Relaxed structures from a DFT study of interstitial H near the interface of monoclinic HfO2(001) on amorphous SiO2

They can include metastable forms and reference structures, such as a clean host or a free molecule. Learned potentials proposed many of the starting structures, and made any amorphous part.

A periodic cell (HHf50O178Si39, charge -1), relaxed in r2SCAN:
268
Lattice="11.4649 0 0 0.1224 11.5557 0 0 0 26.6217" pbc="T T T"
O 0.528 4.06 0.042
O 10.492 1.811 0.096
O 2.867 8.62 0.078
O 7.927 8.825 0.119
O 3.446 11.298 0.084
O 1.149 6.715 0.166
O 6.148 4.149 0.294
O 2.773 2.271 0.506
O 9.636 5.275 0.519
O 0.578 9.289 0.496
O 7.444 0.223 0.626
Hf 5.664 11.386 0.715
O 5.435 6.994 0.763
Hf 3.524 6.757 0.955
Hf 9.988 8.993 0.976
Hf 0.776 2.204 1.219
Hf 7.756 4.463 1.239
Hf 9.117 0.759 1.401
Hf 4.728 3.174 1.39
Hf 2.398 10.07 1.548
Hf 0.128 5.562 1.574
O 3.599 4.866 1.732
Hf 6.814 7.958 1.685
O 1.183 0.283 1.764
O 8.303 2.656 1.795
O 5.853 9.7 1.892
O 10.624 7.329 1.991
O 5.469 1.415 2.358
O 10.126 10.658 2.389
O 0.91 3.746 2.532
O 7.742 6.134 2.456
O 3.287 8.328 2.559
O 10.808 1.717 2.73
O 8.61 8.636 2.726
O 6.29 3.988 2.813
O 1.683 6.253 2.79
O 3.859 10.939 2.767
O 3.552 2.829 3.237
O 10.328 5.087 3.219
O 8.142 0.527 3.285
O 1.245 9.707 3.272
O 5.89 7.553 3.502
Hf 7.136 2.262 3.69
Hf 2.61 4.59 3.695
Hf 9.488 6.938 3.717
Hf 0.324 11.528 3.656
Hf 4.829 9.319 3.755
Hf 3.966 1.021 4.036
Hf 1.767 7.899 4.134
Hf 8.661 10.268 4.106
Hf 10.854 3.321 4.153
Hf 6.315 5.653 4.178
O 1.929 0.758 4.388
O 4.315 5.372 4.448
O 8.85 3.006 4.489
O 6.648 9.997 4.452
O 11.223 7.519 4.558
O 5.863 1.278 5.028
O 10.547 10.513 5.04
O 1.308 3.595 5.087
O 8.22 5.891 5.109
O 3.643 8.21 5.157
O 11.14 1.428 5.327
O 6.594 3.741 5.371
O 2.053 6.037 5.389
O 8.949 8.347 5.382
O 4.366 10.682 5.354
O 3.588 1.974 5.913
O 1.36 8.906 5.936
O 8.274 11.247 5.932
O 10.49 4.339 5.95
O 5.953 6.536 6.059
Hf 1.581 1.682 6.289
Hf 6.274 10.905 6.31
Hf 8.471 4.005 6.35
Hf 3.916 6.311 6.376
Hf 10.845 8.566 6.362
Hf 9.901 0.366 6.722
Hf 5.316 2.701 6.719
Hf 0.769 5.013 6.788
Hf 7.695 7.3 6.806
Hf 3.101 9.599 6.769
O 2.11 11.378 7.011
O 8.953 2.178 7.114
O 4.327 4.466 7.086
O 6.71 9.077 7.101
O 11.315 6.809 7.244
O 10.876 10.217 7.641
O 6.203 0.985 7.652
O 1.645 3.295 7.692
O 8.57 5.596 7.762
O 4.005 7.891 7.772
O 0.087 1.236 7.934
O 4.773 10.455 7.948
O 7.005 3.568 7.97
O 2.428 5.869 8.01
O 9.349 8.135 8.062
O 8.831 0.023 8.536
O 4.302 2.391 8.548
O 11.151 4.651 8.604
O 2.019 9.253 8.552
O 6.682 7 8.685
Hf 7.891 1.816 8.908
Hf 1.075 11.068 8.886
Hf 3.308 4.161 8.963
Hf 5.661 8.759 8.972
Hf 10.227 6.45 9.095
Hf 4.688 0.542 9.293
Hf 0.15 2.835 9.376
Hf 7.093 5.15 9.434
Hf 9.38 9.776 9.392
Hf 2.492 7.476 9.48
O 2.688 0.257 9.601
O 7.381 9.505 9.735
O 9.621 2.38 9.837
O 5.083 4.881 9.76
O 0.522 7.002 9.973
O 11.263 10.081 10.202
O 6.596 0.759 10.257
O 2.015 3.127 10.284
O 8.973 5.311 10.386
O 4.431 7.699 10.401
O 0.447 0.922 10.541
O 7.322 3.229 10.512
O 2.812 5.564 10.583
O 5.109 10.148 10.572
O 9.698 7.842 10.784
O 4.305 1.51 11.068
O 11.218 3.805 11.221
O 2.128 8.623 11.206
O 8.98 10.842 11.198
Hf 2.308 1.142 11.538
O 6.734 6.055 11.469
Hf 9.191 3.538 11.578
Hf 4.697 5.859 11.598
Hf 7.027 10.402 11.637
Hf 6.108 2.103 11.817
Hf 0.18 8.06 11.821
Hf 10.789 11.409 11.86
Hf 1.523 4.522 12.039
Hf 3.876 9.304 11.997
O 2.892 10.966 12.212
O 5.133 3.833 12.344
Hf 8.402 6.963 12.351
O 7.424 8.67 12.36
O 1.534 6.623 12.749
O 11.094 9.704 12.728
O 9.617 1.567 12.757
O 2.553 2.811 12.812
O 7.204 0.56 12.916
O 7.614 2.981 13.03
O 4.061 7.404 13.023
O 0.638 0.846 13.136
O 9.279 4.885 13.077
O 3.367 5.056 13.086
O 10.515 6.941 13.2
O 5.349 10.516 13.158
Si 3.96 3.39 13.441
O 4.844 1.697 13.548
Si 8.25 1.618 13.638
O 0.377 4.541 13.65
Si 10.553 5.441 13.938
Si 2.767 6.67 13.891
Si 4.974 0.18 14.228
O 8.107 6.958 14.348
O 1.506 10.295 14.366
Si 0.598 0.132 14.573
O 2.366 7.995 14.827
O 3.968 3.529 15.029
O 10.654 11.282 15.037
O 3.761 11.412 15.039
H 2.791 5.827 15.095
O 8.192 1.638 15.263
O 6.061 0.277 15.426
O 10.359 5.305 15.546
Si 1.568 9.163 15.503
O 8.926 9.236 15.452
Si 8.264 7.754 15.717
O 1.383 0.803 15.846
O 11.493 8.881 15.924
Si 10.276 9.961 15.945
Si 6.871 1.412 16.226
Si 2.798 11.447 16.315
O 6.046 2.805 16.446
O 6.819 7.897 16.413
Si 4.668 3.676 16.451
O 4.869 5.261 16.717
O 2.348 9.931 16.727
O 9.134 7.04 16.918
Si 10.28 5.912 17.035
O 0.224 6.592 17.456
O 10.088 10.471 17.458
O 3.423 0.555 17.577
O 3.595 3.176 17.553
O 7.21 0.839 17.702
O 4.618 7.785 17.655
Si 6.141 8.361 17.784
Si 4.252 6.214 17.879
O 6.41 9.938 17.89
O 2.672 6.063 18.085
O 10.002 4.814 18.242
Si 3.125 1.907 18.412
Si 1.239 6.445 18.696
Si 7.05 11.159 18.73
O 1.551 1.938 18.755
Si 10.06 10.717 19.038
O 5.002 5.697 19.22
O 6.695 7.717 19.188
O 10.799 0.488 19.364
O 8.483 10.838 19.445
O 1.334 7.816 19.536
O 4.024 1.893 19.742
Si 10.723 4.495 19.69
O 0.674 5.286 19.683
Si 0.402 1.595 19.845
O 5.907 11.446 19.838
O 10.771 9.501 19.851
O 11.002 2.941 20.01
Si 6.158 6.454 20.043
O 7.39 5.466 20.331
Si 0.742 9.005 20.428
O 1.836 10.212 20.423
Si 4.83 0.869 20.687
O 9.823 4.971 20.956
O 1.165 1.078 21.206
O 3.668 0.085 21.546
O 5.9 1.72 21.54
O 5.463 6.829 21.474
Si 8.344 5.061 21.57
Si 2.189 11.314 21.572
O 5.241 4.194 21.974
O 0.563 8.537 21.982
O 7.782 3.634 22.173
Si 6.283 3.022 22.391
Si 5.031 5.699 22.552
O 8.286 6.235 22.708
O 1.703 10.653 23
O 3.536 5.812 23.09
Si 0.747 9.355 23.369
O 6.079 2.502 23.923
O 5.987 5.823 23.853
O 10.763 9.8 23.918
Si 7.371 6.608 24.01
O 10.118 0.68 24.323
O 1.693 4.678 24.347
O 7.074 8.164 24.278
O 11.24 2.958 24.405
O 8.267 10.392 24.499
O 3.543 1.413 24.584
Si 3.207 5.165 24.552
O 1.335 8.422 24.56
O 10.684 5.468 24.745
Si 9.799 10.742 24.793
Si 4.813 2.424 24.907
O 4.122 3.875 24.925
Si 0.321 4.338 25.056
Si 11.091 1.585 25.198
O 8.122 6.012 25.321
Si 7.255 9.411 25.314
O 1.128 1.036 25.649
O 3.441 6.214 25.698
O 5.924 10.196 25.727
Si 9.672 6.194 25.773
Si 2.761 1.068 25.969
O 10.123 7.707 25.986
Si 1.37 8.203 26.164
O 5.216 1.817 26.375
O 9.971 10.738 26.409

A periodic cell (HHf50O178Si39, charge -1), relaxed in r2SCAN:
268
Lattice="11.4649 0 0 0.1224 11.5557 0 0 0 26.6217" pbc="T T T"
O 0.547 4.092 0.043
O 10.489 1.853 0.1
O 2.885 8.646 0.1
O 7.94 8.845 0.116
O 3.445 11.319 0.084
O 1.154 6.751 0.176
O 6.15 4.165 0.292
O 2.77 2.295 0.502
O 9.663 5.306 0.534
O 0.59 9.324 0.508
O 7.453 0.257 0.612
Hf 5.678 11.409 0.685
O 5.441 7.017 0.773
Hf 3.53 6.783 0.977
Hf 9.996 9.029 0.979
Hf 0.776 2.239 1.222
Hf 7.756 4.501 1.233
Hf 9.119 0.799 1.401
Hf 4.726 3.195 1.382
Hf 0.135 5.596 1.58
Hf 2.401 10.104 1.558
O 3.603 4.89 1.742
Hf 6.816 7.995 1.684
O 1.185 0.32 1.77
O 8.306 2.697 1.796
O 5.846 9.736 1.883
O 10.63 7.367 1.996
O 5.469 1.446 2.349
O 10.124 10.697 2.388
O 0.907 3.781 2.532
O 7.744 6.171 2.453
O 3.285 8.362 2.573
O 10.806 1.753 2.733
O 8.61 8.676 2.724
O 6.291 4.025 2.812
O 1.691 6.285 2.8
O 3.852 10.971 2.779
O 3.545 2.857 3.228
O 10.329 5.127 3.226
O 8.136 0.566 3.279
O 1.238 9.742 3.274
O 5.89 7.59 3.502
Hf 0.199 0.01 3.659
Hf 7.132 2.3 3.69
Hf 2.612 4.619 3.699
Hf 9.486 6.977 3.716
Hf 4.826 9.355 3.757
Hf 3.963 1.056 4.034
Hf 1.763 7.937 4.139
Hf 8.656 10.308 4.103
Hf 10.847 3.36 4.154
Hf 6.311 5.69 4.177
O 1.924 0.794 4.394
O 6.643 10.039 4.45
O 8.842 3.043 4.496
O 4.311 5.402 4.459
O 11.219 7.556 4.562
O 5.856 1.32 5.027
O 10.537 10.556 5.041
O 1.297 3.64 5.079
O 8.213 5.933 5.108
O 3.639 8.252 5.161
O 11.133 1.471 5.333
O 6.588 3.784 5.38
O 2.051 6.08 5.408
O 8.94 8.39 5.375
O 4.362 10.726 5.352
O 3.579 2.031 5.901
O 1.349 8.962 5.926
O 8.263 11.295 5.927
O 10.481 4.381 5.952
O 5.944 6.578 6.057
Hf 1.573 1.728 6.288
Hf 6.265 10.947 6.309
Hf 8.463 4.046 6.358
Hf 3.912 6.351 6.386
Hf 10.834 8.617 6.356
Hf 9.882 0.419 6.726
Hf 5.301 2.744 6.718
Hf 0.756 5.061 6.786
Hf 7.685 7.344 6.8
Hf 3.092 9.645 6.762
O 2.108 11.431 7.025
O 8.941 2.231 7.133
O 4.332 4.519 7.111
O 6.696 9.116 7.094
O 11.301 6.858 7.239
O 10.855 10.268 7.644
O 6.188 1.032 7.655
O 1.62 3.346 7.666
O 8.554 5.642 7.763
O 3.989 7.939 7.766
O 0.074 1.275 7.943
O 4.761 10.498 7.938
O 6.988 3.616 7.992
O 2.423 5.906 8.048
O 9.33 8.186 8.042
O 8.801 0.078 8.53
O 4.267 2.429 8.53
O 1.995 9.287 8.525
O 11.123 4.702 8.604
O 6.662 7.039 8.688
Hf 7.856 1.865 8.935
Hf 1.069 11.107 8.889
Hf 3.298 4.198 8.978
Hf 5.64 8.797 8.971
Hf 10.21 6.507 9.083
Hf 4.682 0.586 9.289
Hf 0.11 2.882 9.356
Hf 7.07 5.197 9.442
Hf 9.351 9.827 9.377
Hf 2.49 7.539 9.484
O 2.678 0.26 9.632
O 7.361 9.552 9.727
O 5.065 4.91 9.822
O 9.581 2.43 9.859
O 0.51 7.068 9.944
O 1.962 3.179 10.213
O 11.242 10.118 10.206
O 6.555 0.847 10.282
O 8.939 5.376 10.394
O 4.406 7.754 10.39
O 0.436 0.984 10.549
O 5.106 10.227 10.541
O 7.268 3.296 10.554
O 2.824 5.585 10.672
O 9.667 7.912 10.737
O 4.275 1.581 11.034
O 2.097 8.783 11.145
O 11.193 3.838 11.234
O 8.947 10.936 11.162
Hf 2.312 1.206 11.541
O 6.69 6.091 11.512
Hf 9.151 3.602 11.591
Hf 7.017 10.48 11.627
Hf 4.693 5.803 11.684
Hf 0.108 8.211 11.738
Hf 10.745 11.516 11.838
Hf 5.999 2.227 11.873
Hf 3.857 9.413 11.942
Hf 1.492 4.547 12.004
O 2.971 11.08 12.303
O 4.866 3.852 12.408
Hf 8.373 7.021 12.364
O 7.464 8.745 12.356
O 1.445 6.819 12.619
O 2.524 2.936 12.655
O 10.998 9.808 12.715
O 9.603 1.643 12.754
O 7.155 0.658 12.91
O 3.988 7.571 13.001
O 7.574 3.061 13.061
O 9.296 4.934 13.079
O 5.423 10.525 13.132
O 0.676 0.642 13.165
O 10.455 7.049 13.174
O 3.205 5.255 13.424
O 4.621 1.592 13.583
Si 8.225 1.687 13.629
O 0.409 4.715 13.644
Si 2.689 6.787 13.644
Si 3.825 3.258 13.8
Si 10.547 5.551 13.925
Si 4.97 0.114 14.265
O 8.029 6.911 14.348
O 1.593 9.795 14.271
Si 0.823 11.265 14.474
H 2.829 2.981 14.859
O 4.98 3.79 14.874
O 2.289 7.37 15.104
O 3.929 10.965 15.124
O 10.774 11.007 15.058
O 8.273 1.624 15.247
O 6.037 0.433 15.445
O 10.373 5.38 15.533
Si 1.572 8.761 15.534
O 8.901 9.119 15.482
O 1.506 0.371 15.734
Si 8.19 7.664 15.743
O 11.471 8.59 15.886
Si 10.307 9.735 15.957
Si 7.011 1.399 16.283
Si 2.881 11.072 16.328
O 6.738 7.824 16.421
Si 4.983 3.644 16.46
O 2.378 9.555 16.709
O 6.339 2.791 16.788
O 4.943 5.171 16.991
O 9.04 6.948 16.962
Si 10.246 5.881 17.058
O 3.72 2.869 17.169
O 10.177 10.209 17.48
O 3.375 0.261 17.61
O 7.435 0.645 17.646
O 0.165 6.571 17.553
O 4.581 7.723 17.748
Si 6.112 8.288 17.819
O 6.423 9.857 17.923
Si 4.219 6.156 18.035
O 2.631 5.949 18.1
Si 3.184 1.761 18.21
O 9.988 4.731 18.218
O 1.614 1.917 18.595
Si 7.155 11.057 18.723
Si 1.218 6.358 18.752
Si 10.144 10.59 19.03
O 10.899 0.379 19.221
O 6.703 7.648 19.207
O 4.097 1.846 19.538
O 4.874 5.746 19.457
O 8.572 10.702 19.457
O 1.389 7.705 19.611
Si 0.473 1.525 19.689
Si 10.703 4.388 19.662
O 0.648 5.188 19.712
O 6.029 11.458 19.81
O 11.015 2.828 19.897
O 10.849 9.428 19.915
Si 6.155 6.448 20.137
O 7.373 5.424 20.362
O 1.929 10.12 20.405
Si 0.822 8.93 20.47
Si 4.877 0.88 20.569
O 9.805 4.839 20.939
O 1.236 1.027 21.056
O 3.725 0.094 21.437
O 5.868 1.784 21.453
Si 2.256 11.287 21.493
Si 8.345 5.003 21.582
O 5.575 6.883 21.6
O 5.245 4.236 22.014
O 0.643 8.51 22.032
O 7.774 3.593 22.199
Si 6.259 3.024 22.378
Si 5.068 5.731 22.623
O 8.313 6.18 22.725
O 1.761 10.683 22.948
O 3.565 5.871 23.13
Si 0.808 9.397 23.376
O 6.042 2.453 23.888
O 6.019 5.803 23.93
O 10.825 9.863 23.909
Si 7.405 6.594 24.025
O 10.106 0.721 24.327
O 1.706 4.697 24.338
O 7.115 8.158 24.269
O 11.246 2.99 24.409
O 8.304 10.384 24.481
O 3.516 1.425 24.581
Si 3.216 5.185 24.568
O 1.383 8.482 24.583
O 10.709 5.505 24.753
Si 9.826 10.767 24.786
Si 4.794 2.424 24.892
O 4.129 3.886 24.919
Si 0.337 4.366 25.058
Si 11.085 1.618 25.202
O 8.152 6.025 25.349
Si 7.283 9.414 25.298
O 1.115 1.053 25.655
O 3.441 6.214 25.733
O 5.953 10.209 25.706
Si 9.702 6.226 25.788
Si 2.747 1.086 25.973
O 10.143 7.743 25.987
Si 1.388 8.24 26.181
O 5.21 1.83 26.362
O 9.987 10.766 26.404

A periodic cell (HHf50O178Si39, charge +1), relaxed in r2SCAN:
268
Lattice="11.4649 0 0 0.1224 11.5557 0 0 0 26.6217" pbc="T T T"
O 0.534 4.079 0.045
O 10.486 1.837 0.096
O 2.881 8.64 0.085
O 7.937 8.842 0.11
O 3.443 11.317 0.085
O 1.175 6.73 0.203
O 6.136 4.159 0.297
O 2.776 2.292 0.508
O 9.649 5.293 0.538
O 0.588 9.309 0.505
O 7.448 0.253 0.617
O 5.463 7.007 0.747
Hf 5.675 11.402 0.668
Hf 3.551 6.778 0.934
Hf 9.995 9.017 0.966
Hf 0.775 2.234 1.212
Hf 7.748 4.495 1.227
Hf 9.12 0.789 1.39
Hf 4.714 3.189 1.375
Hf 2.402 10.097 1.539
Hf 0.132 5.582 1.575
Hf 6.822 7.992 1.669
O 1.185 0.313 1.771
O 8.299 2.691 1.802
O 3.604 4.901 1.752
O 5.846 9.728 1.884
O 10.633 7.357 2.002
O 5.468 1.45 2.363
O 10.126 10.693 2.396
O 0.91 3.772 2.543
O 7.747 6.166 2.459
O 3.286 8.354 2.563
O 10.809 1.751 2.735
O 8.612 8.671 2.72
O 6.292 4.027 2.819
O 1.669 6.273 2.824
O 3.849 10.968 2.776
O 3.537 2.853 3.231
O 10.328 5.117 3.235
O 8.137 0.561 3.28
O 1.241 9.735 3.267
O 5.884 7.579 3.493
Hf 0.209 0.002 3.642
Hf 7.138 2.296 3.673
Hf 2.617 4.62 3.69
Hf 9.492 6.969 3.699
Hf 4.831 9.349 3.735
Hf 3.971 1.054 4.019
Hf 10.856 3.355 4.146
Hf 1.768 7.933 4.116
Hf 8.665 10.304 4.083
Hf 6.315 5.69 4.162
O 1.932 0.791 4.409
O 8.851 3.042 4.502
O 4.318 5.389 4.48
O 6.651 10.032 4.451
O 11.223 7.554 4.566
O 5.862 1.313 5.035
O 10.543 10.549 5.043
O 1.308 3.633 5.112
O 8.216 5.926 5.117
O 3.644 8.243 5.158
O 11.143 1.468 5.334
O 4.366 10.721 5.345
O 6.594 3.779 5.386
O 2.057 6.076 5.417
O 8.944 8.384 5.373
O 3.593 2.046 5.911
O 1.359 8.976 5.915
O 8.275 11.301 5.924
O 10.496 4.384 5.964
O 5.954 6.591 6.056
Hf 1.588 1.739 6.274
Hf 8.477 4.059 6.335
Hf 10.848 8.616 6.329
Hf 6.277 10.96 6.28
Hf 3.924 6.358 6.366
Hf 9.898 0.419 6.692
Hf 5.318 2.746 6.707
Hf 3.102 9.651 6.729
Hf 0.773 5.062 6.782
Hf 7.699 7.344 6.777
O 2.13 11.444 7.035
O 8.964 2.236 7.128
O 4.367 4.531 7.148
O 6.71 9.121 7.098
O 11.319 6.857 7.243
O 10.876 10.28 7.64
O 6.21 1.048 7.66
O 1.659 3.349 7.746
O 8.576 5.654 7.776
O 3.999 7.96 7.771
O 0.093 1.3 7.945
O 4.777 10.524 7.929
O 7.015 3.628 7.997
O 2.444 5.918 8.034
O 9.35 8.193 8.033
O 8.827 0.083 8.52
O 1.987 9.295 8.498
O 4.275 2.424 8.556
O 11.148 4.702 8.625
O 6.661 7.031 8.692
Hf 1.062 11.104 8.845
Hf 7.917 1.872 8.891
Hf 5.668 8.807 8.93
Hf 3.329 4.21 8.963
Hf 10.226 6.514 9.063
Hf 4.715 0.586 9.268
Hf 9.376 9.829 9.345
Hf 0.164 2.896 9.373
Hf 7.099 5.203 9.425
Hf 2.494 7.558 9.436
O 2.702 0.227 9.657
O 7.391 9.538 9.721
O 9.642 2.443 9.873
O 5.096 4.884 9.871
O 0.533 7.067 9.944
O 6.581 0.831 10.249
O 11.257 10.12 10.205
O 2.039 3.198 10.394
O 8.948 5.392 10.42
O 4.436 7.733 10.4
O 0.453 0.988 10.529
O 7.326 3.283 10.536
O 5.13 10.227 10.511
O 2.836 5.638 10.602
O 9.694 7.926 10.726
O 4.298 1.603 11.094
O 2.112 8.834 11.105
O 8.964 10.958 11.135
O 11.232 3.922 11.239
Hf 2.321 1.137 11.463
Hf 9.195 3.631 11.589
Hf 4.708 5.936 11.617
O 6.705 6.097 11.551
Hf 7.061 10.443 11.598
Hf 0.106 8.269 11.699
Hf 6.135 2.174 11.779
Hf 10.736 11.545 11.822
Hf 1.496 4.718 11.942
Hf 3.86 9.441 11.9
Hf 8.419 7.014 12.379
O 7.531 8.743 12.362
O 3.015 11.115 12.361
O 4.941 3.801 12.484
O 1.46 6.874 12.557
O 11.01 9.858 12.716
O 9.629 1.667 12.795
O 7.205 0.662 12.875
O 2.462 2.822 13.04
O 4.005 7.689 13.011
O 0.707 0.69 13.141
O 7.574 3.068 13.051
O 9.369 4.893 13.124
O 10.505 7.032 13.146
O 5.466 10.482 13.081
O 3.253 5.367 13.244
Si 4.066 3.059 13.621
Si 2.71 6.867 13.595
O 4.769 1.552 13.654
Si 8.238 1.707 13.65
O 0.506 4.739 13.651
H 1.829 2.649 13.767
Si 10.611 5.556 13.948
O 1.602 9.805 14.251
Si 5.178 11.541 14.269
O 8.11 6.934 14.357
Si 0.848 11.277 14.441
O 3.866 3.513 15.103
O 2.277 7.386 15.066
O 3.964 10.934 15.101
O 10.815 11.048 15.058
O 8.203 1.673 15.272
O 6.167 0.211 15.4
O 10.458 5.389 15.55
Si 1.579 8.783 15.53
O 8.939 9.158 15.533
O 1.588 0.433 15.645
Si 8.245 7.686 15.763
O 11.487 8.631 15.907
Si 10.341 9.795 15.995
Si 6.903 1.364 16.249
Si 2.914 11.098 16.305
O 5.993 2.712 16.422
O 6.782 7.842 16.409
Si 4.618 3.575 16.537
O 2.386 9.599 16.691
O 4.806 5.151 16.789
O 9.08 6.941 16.964
Si 10.294 5.884 17.085
O 3.536 2.965 17.549
O 10.25 10.344 17.492
O 3.438 0.315 17.551
O 0.198 6.596 17.573
O 7.218 0.776 17.716
O 4.588 7.711 17.651
Si 6.102 8.315 17.781
Si 4.227 6.151 17.94
O 6.335 9.903 17.853
O 2.649 5.976 18.117
O 10.039 4.724 18.23
Si 3.088 1.666 18.391
O 1.511 1.667 18.692
Si 7.046 11.067 18.726
Si 1.242 6.38 18.783
Si 10.082 10.578 19.072
O 6.676 7.7 19.182
O 5.006 5.666 19.266
O 8.483 10.665 19.372
O 10.744 0.371 19.471
O 1.404 7.732 19.631
O 3.993 1.703 19.706
Si 10.736 4.398 19.696
O 0.68 5.2 19.732
Si 0.395 1.466 19.86
O 10.784 9.364 19.887
O 5.958 11.357 19.883
O 11.044 2.845 19.968
Si 6.174 6.441 20.066
O 7.418 5.465 20.332
Si 0.765 8.926 20.489
O 1.836 10.153 20.458
Si 4.842 0.769 20.707
O 9.824 4.865 20.951
O 1.202 1.023 21.216
O 5.869 1.707 21.512
O 5.494 6.829 21.495
Si 8.353 5.013 21.572
Si 2.21 11.254 21.605
O 3.819 11.549 21.588
O 5.24 4.191 21.97
O 0.57 8.485 22.04
O 7.769 3.591 22.154
Si 6.265 3 22.372
Si 5.045 5.693 22.561
O 8.31 6.179 22.722
O 1.714 10.617 23.035
O 3.548 5.819 23.091
Si 0.751 9.331 23.406
O 6.063 2.479 23.903
O 6.001 5.806 23.864
Si 7.389 6.586 24.011
O 10.774 9.797 23.951
O 10.124 0.691 24.321
O 1.699 4.689 24.349
O 7.107 8.15 24.265
O 11.237 2.977 24.406
Si 3.214 5.171 24.547
O 8.275 10.401 24.492
O 3.529 1.422 24.58
O 1.339 8.394 24.587
O 10.694 5.49 24.756
Si 9.804 10.756 24.794
Si 4.805 2.426 24.893
O 4.126 3.881 24.931
Si 0.327 4.353 25.055
Si 11.086 1.605 25.195
O 8.128 6.011 25.344
Si 7.269 9.405 25.291
O 1.121 1.063 25.668
O 3.451 6.22 25.697
O 5.935 10.191 25.712
Si 9.68 6.204 25.784
Si 2.755 1.087 25.968
O 10.134 7.716 26.005
Si 1.381 8.212 26.185
O 5.211 1.823 26.366
O 9.97 10.763 26.416
